Relaxed surfaces of SrCaSn2 (Pmma)

Miller indices refer to the conventional cell with roughly a = 4.4 Å, b = 4.9 Å, c = 11.8 Å. A slab's termination, or an adsorbate's site, needn't be the most stable one. Unless it was free, the lattice is the bulk crystal's, which may come from another functional.

A (100) slab (4 Ca, 8 Sn and 4 Sr atoms), relaxed in RPBE:
16
Lattice="5.0259 0 0 0 12.1174 0 0 0 22.1881" pbc="T T F"
Sr 0 1.664 7.51
Sn 0 5.281 7.505
Sn 2.513 11.237 7.463
Ca 2.513 7.661 7.729
Sn 2.513 0.878 9.863
Ca 2.513 4.443 9.891
Sn 0 6.957 9.922
Sr 0 10.422 9.913
Sr 0 1.695 12.275
Sn 0 5.161 12.266
Ca 2.513 7.674 12.297
Sn 2.513 11.239 12.325
Ca 2.513 4.456 14.459
Sn 2.513 0.881 14.725
Sn 0 6.836 14.683
Sr 0 10.453 14.678

A (100) slab with H added as an adsorbate (4 Ca, 1 H, 8 Sn and 4 Sr atoms), relaxed in RPBE with the first 8 atoms held:
17
Lattice="5.0259 0 0 0 12.1174 0 0 0 22.1881" pbc="T T F"
Sn 2.513 11.237 6.213
Sr 0 1.664 6.26
Sn 0 5.281 6.255
Ca 2.513 7.661 6.479
Sn 2.513 0.878 8.613
Ca 2.513 4.443 8.641
Sn 0 6.957 8.672
Sr 0 10.422 8.663
Sr 5.021 1.668 11.032
Sn 0.001 5.151 11
Ca 2.512 7.667 11.044
Sn 2.561 11.216 11.047
Ca 2.516 4.545 13.234
Sr 5.003 10.413 13.324
H 0.549 0.771 13.376
Sn 0.003 6.833 13.414
Sn 2.445 0.873 13.572

A (100) slab with H added as an adsorbate (4 Ca, 1 H, 8 Sn and 4 Sr atoms), relaxed in RPBE with the first 8 atoms held:
17
Lattice="5.0259 0 0 0 12.1174 0 0 0 22.1881" pbc="T T F"
Sn 2.513 11.237 6.213
Sr 0 1.664 6.26
Sn 0 5.281 6.255
Ca 2.513 7.661 6.479
Sn 2.513 0.878 8.613
Ca 2.513 4.443 8.641
Sn 0 6.957 8.672
Sr 0 10.422 8.663
Sr 0 1.689 10.953
Sn 0 5.169 11.032
Sn 2.513 11.198 11.027
Ca 2.513 7.67 11.054
Sn 2.513 1.043 13.305
Ca 2.513 4.697 13.315
Sr 0 10.498 13.322
Sn 0 6.917 13.433
H 2.513 11.828 14.57

A (100) slab with H added as an adsorbate (4 Ca, 1 H, 8 Sn and 4 Sr atoms), relaxed in RPBE with the first 8 atoms held:
17
Lattice="5.0259 0 0 0 12.1174 0 0 0 22.1881" pbc="T T F"
Sn 2.513 11.237 6.213
Sr 0 1.664 6.26
Sn 0 5.281 6.255
Ca 2.513 7.661 6.479
Sn 2.513 0.878 8.613
Ca 2.513 4.443 8.641
Sn 0 6.957 8.672
Sr 0 10.422 8.663
Sr 5.02 1.682 11.013
Sn 0.067 5.151 11.002
Ca 2.515 7.622 10.996
Sn 2.507 11.225 11.071
Ca 2.506 4.383 13.083
H 2.906 6.721 13.179
Sr 5.015 10.504 13.448
Sn 2.507 0.869 13.468
Sn 4.833 6.813 13.525

A (100) slab with CO added as an adsorbate (1 C, 4 Ca, 1 O, 8 Sn and 4 Sr atoms), relaxed in RPBE with the first 8 atoms held:
18
Lattice="5.0259 0 0 0 12.1174 0 0 0 22.1881" pbc="T T F"
Sn 2.513 11.237 6.213
Sr 0 1.664 6.26
Sn 0 5.281 6.255
Ca 2.513 7.661 6.479
Sn 2.513 0.878 8.613
Ca 2.513 4.443 8.641
Sn 0 6.957 8.672
Sr 0 10.422 8.663
Sr 0 1.696 11.032
Sn 0 5.16 11.017
Ca 2.512 7.677 11.052
Sn 2.513 11.239 11.079
Ca 2.513 4.496 13.242
Sn 0 6.906 13.371
Sn 2.513 0.87 13.467
Sr 0 10.464 13.464
C 2.512 5.463 15.618
O 2.512 5.932 16.669

A (100) slab with CO added as an adsorbate (1 C, 4 Ca, 1 O, 8 Sn and 4 Sr atoms), relaxed in RPBE with the first 8 atoms held:
18
Lattice="5.0259 0 0 0 12.1174 0 0 0 22.1881" pbc="T T F"
Sn 2.513 11.237 6.213
Sr 0 1.664 6.26
Sn 0 5.281 6.255
Ca 2.513 7.661 6.479
Sn 2.513 0.878 8.613
Ca 2.513 4.443 8.641
Sn 0 6.957 8.672
Sr 0 10.422 8.663
Sr 5.025 1.662 11.015
Sn 5.025 5.127 10.978
Sn 2.512 11.217 11.094
Ca 2.512 7.655 11.176
Ca 2.511 4.337 13.139
Sn 2.512 0.93 13.411
C 2.51 8.62 13.42
Sn 5.024 6.68 13.467
Sr 5.025 10.334 13.544
O 2.509 9.26 14.451
